Relaxed structures: F-43m AlAs(100) on Fd-3m Co3O4(100)

2 cells of AlAs(100) on 1 of Co3O4(100), with [001] along [011]; the film is strained by +0.1% and +0.1% in the plane and −0.1% along its normal. The learned potential PET-MAD placed the film on the substrate, for up to three pairs of terminations. DFT then relaxed up to 6 Å on each side of the interface, with the rest of the substrate held and the rest of the film rigid, and the same atoms of each slab alone.

The interface (14 Al, 14 As, 33 Co and 44 O atoms), relaxed in r2SCAN+rVV10:
105
Lattice="5.6737 0 0 0 5.6737 0 0 0 56" pbc="T T F"
O 4.109 0 7.145
Co 2.837 1.418 7.248
O 1.564 2.837 7.352
Co 0 0 8.251
O 2.837 1.564 9.151
O 2.837 4.109 9.151
Co 1.418 2.837 9.254
Co 4.255 2.837 9.254
O 0 1.564 9.358
O 0 4.109 9.358
Co 2.837 0 10.257
O 1.272 2.837 11.157
O 4.401 2.837 11.157
Co 0 1.418 11.26
Co 0 4.255 11.26
O 1.272 0 11.364
O 4.401 0 11.364
Co 2.837 2.837 12.263
O 0 1.272 13.163
O 0 4.401 13.163
Co 1.418 0 13.266
Co 4.255 0 13.266
O 2.837 1.272 13.37
O 2.837 4.401 13.37
Co 0 2.837 14.269
O 1.564 0 15.169
O 4.109 0 15.169
Co 2.837 1.418 15.272
Co 2.837 4.255 15.272
O 1.564 2.837 15.376
O 4.109 2.837 15.376
Co 0 0 16.275
O 2.837 1.564 17.175
O 2.837 4.109 17.175
Co 1.418 2.837 17.278
Co 4.255 2.837 17.278
O 0 1.564 17.381
O 0 4.109 17.381
Co 2.837 0 18.281
O 1.272 2.837 19.181
O 4.401 2.837 19.181
Co 0 1.418 19.284
Co 0 4.255 19.284
O 1.272 0 19.387
O 4.401 0 19.387
Co 2.837 2.837 20.287
O 0 1.272 21.187
O 0 4.401 21.187
Co 1.418 0 21.29
Co 4.255 0 21.29
O 2.837 1.272 21.393
O 2.837 4.401 21.393
Co 0 2.837 22.293
O 1.564 0 23.193
O 4.109 0 23.193
Co 2.837 1.418 23.296
Co 2.837 4.255 23.296
O 1.564 2.837 23.399
O 4.109 2.837 23.399
Co 5.672 0.012 24.302
O 2.835 1.571 25.194
O 2.836 4.106 25.195
Co 1.417 2.835 25.295
Co 4.255 2.836 25.305
O 5.668 1.572 25.397
O 0.007 4.112 25.41
Co 2.789 0.005 26.299
O 4.394 2.847 27.214
O 1.284 2.851 27.194
Co 0.011 4.256 27.291
Co 0.027 1.429 27.378
O 4.4 5.645 27.405
O 1.268 0.004 27.461
Co 2.816 2.627 28.317
O 5.519 4.274 29.231
Al 4.237 5.572 29.199
Co 1.163 0.505 29.425
O 3.094 1.173 29.461
Al 0.235 2.637 29.897
As 2.595 3.953 30.589
As 1.357 0.071 31.774
As 4.354 2.821 31.871
Al 2.887 1.376 33.194
Al 0.015 4.322 33.262
As 1.457 2.833 34.605
As 4.272 0.026 34.679
Al 0.026 1.433 36.053
Al 2.863 4.27 36.053
As 1.444 0.014 37.469
As 4.281 2.851 37.469
Al 2.863 1.433 38.884
Al 0.026 4.27 38.884
As 4.281 0.014 40.299
As 1.444 2.851 40.299
Al 0.026 1.433 41.714
Al 2.863 4.27 41.714
As 1.444 0.014 43.13
As 4.281 2.851 43.13
Al 2.848 1.416 44.542
Al 0.042 4.286 44.535
As 4.285 0.012 45.965
As 1.442 2.856 45.963
Al 5.331 1.805 47.276
Al 3.238 3.898 47.28
As 4.247 2.812 49.071

The strained slab of F-43m AlAs(100) alone (14 Al and 14 As atoms), relaxed in r2SCAN+rVV10:
28
Lattice="5.6737 0 0 0 5.6737 0 0 0 33.6" pbc="T T F"
As 1.699 2.661 6.612
Al 0.704 1.579 8.386
Al 2.782 3.657 8.386
As 4.575 2.612 9.708
As 1.748 5.458 9.708
Al 3.176 1.184 11.148
Al 0.306 4.054 11.136
As 1.74 2.621 12.544
As 4.581 5.454 12.569
Al 0.325 1.199 13.968
Al 3.161 4.036 13.968
As 4.58 2.618 15.383
As 1.743 5.454 15.383
Al 3.161 1.199 16.798
Al 0.325 4.036 16.798
As 1.743 2.618 18.214
As 4.58 5.454 18.214
Al 0.325 1.199 19.629
Al 3.161 4.036 19.629
As 4.58 2.618 21.044
As 1.743 5.454 21.044
Al 0.341 4.052 22.449
Al 3.146 1.183 22.456
As 1.741 2.623 23.878
As 4.584 5.452 23.88
Al 5.63 1.572 25.191
Al 3.537 3.664 25.194
As 4.546 2.578 26.985

The interface (14 Al, 14 As, 33 Co and 44 O atoms), relaxed in r2SCAN+rVV10:
105
Lattice="5.6737 0 0 0 5.6737 0 0 0 53.76" pbc="T T F"
O 4.109 0 6.858
Co 2.837 1.418 6.961
O 1.564 2.837 7.065
Co 0 0 7.964
O 2.837 1.564 8.864
O 2.837 4.109 8.864
Co 1.418 2.837 8.967
Co 4.255 2.837 8.967
O 0 1.564 9.071
O 0 4.109 9.071
Co 2.837 0 9.97
O 1.272 2.837 10.87
O 4.401 2.837 10.87
Co 0 1.418 10.973
Co 0 4.255 10.973
O 1.272 0 11.077
O 4.401 0 11.077
Co 2.837 2.837 11.976
O 0 1.272 12.876
O 0 4.401 12.876
Co 1.418 0 12.979
Co 4.255 0 12.979
O 2.837 1.272 13.083
O 2.837 4.401 13.083
Co 0 2.837 13.982
O 1.564 0 14.882
O 4.109 0 14.882
Co 2.837 1.418 14.985
Co 2.837 4.255 14.985
O 1.564 2.837 15.088
O 4.109 2.837 15.088
Co 0 0 15.988
O 2.837 1.564 16.888
O 2.837 4.109 16.888
Co 1.418 2.837 16.991
Co 4.255 2.837 16.991
O 0 1.564 17.095
O 0 4.109 17.095
Co 2.837 0 17.994
O 1.272 2.837 18.894
O 4.401 2.837 18.894
Co 0 1.418 18.997
Co 0 4.255 18.997
O 1.272 0 19.1
O 4.401 0 19.1
Co 2.837 2.837 20
O 0 1.272 20.9
O 0 4.401 20.9
Co 1.418 0 21.003
Co 4.255 0 21.003
O 2.837 1.272 21.106
O 2.837 4.401 21.106
Co 0 2.837 22.006
O 1.564 0 22.906
O 4.109 0 22.906
Co 2.837 1.418 23.009
Co 2.837 4.255 23.009
O 1.564 2.837 23.112
O 4.109 2.837 23.112
Co 0.002 0.012 24.017
O 2.836 1.571 24.902
O 2.835 4.101 24.904
Co 1.416 2.833 25.012
Co 4.252 2.835 25.022
O 5.663 1.571 25.131
O 5.671 4.096 25.093
Co 2.842 0.004 25.985
O 1.281 2.85 26.917
O 4.391 2.856 26.946
Co 0.006 4.261 26.988
O 1.267 0.023 27.067
O 4.403 0.008 27.128
Co 0.026 1.443 27.084
Co 2.798 2.83 28.083
O 0.003 4.39 28.84
Al 4.315 5.565 28.941
Co 1.428 5.573 28.976
O 2.954 1.129 29.137
As 0.225 1.629 30.057
As 2.844 4.127 30.24
Al 3.513 1.863 30.761
Al 1.026 5.303 31.568
As 5.233 3.73 32.629
As 2.559 1.03 32.823
Al 1.101 2.533 34.126
Al 4.037 5.244 34.14
As 5.404 1.052 35.555
As 2.568 3.889 35.555
Al 3.986 2.47 36.97
Al 1.149 5.307 36.97
As 2.568 1.052 38.385
As 5.404 3.889 38.385
Al 1.149 2.47 39.8
Al 3.986 5.307 39.8
As 5.404 1.052 41.216
As 2.568 3.889 41.216
Al 3.986 2.47 42.631
Al 1.149 5.307 42.631
As 2.558 1.039 44.037
As 5.413 3.902 44.04
Al 1.147 2.467 45.485
Al 3.983 5.308 45.491
Al 1.134 5.301 46.772
As 5.202 1.255 46.957
As 2.757 3.692 46.954

The strained slab of F-43m AlAs(100) alone (14 Al and 14 As atoms), relaxed in r2SCAN+rVV10:
28
Lattice="5.6737 0 0 0 5.6737 0 0 0 30.24" pbc="T T F"
As 5.571 1.242 6.529
As 2.337 3.682 6.53
Al 3.953 5.3 6.623
Al 3.956 2.463 8.021
Al 1.119 5.3 8.021
As 2.546 1.037 9.464
As 5.368 3.888 9.464
Al 1.119 2.461 10.871
Al 3.956 5.298 10.883
As 5.376 1.042 12.289
As 2.539 3.878 12.289
Al 3.958 2.46 13.705
Al 1.121 5.297 13.705
As 2.539 1.042 15.12
As 5.376 3.878 15.12
Al 1.121 2.46 16.535
Al 3.958 5.297 16.535
As 5.376 1.042 17.951
As 2.539 3.878 17.951
Al 3.958 2.46 19.366
Al 1.121 5.297 19.366
As 2.529 1.029 20.772
As 5.384 3.892 20.775
Al 1.119 2.457 22.22
Al 3.954 5.298 22.226
Al 1.105 5.291 23.507
As 5.174 1.244 23.691
As 2.728 3.682 23.689
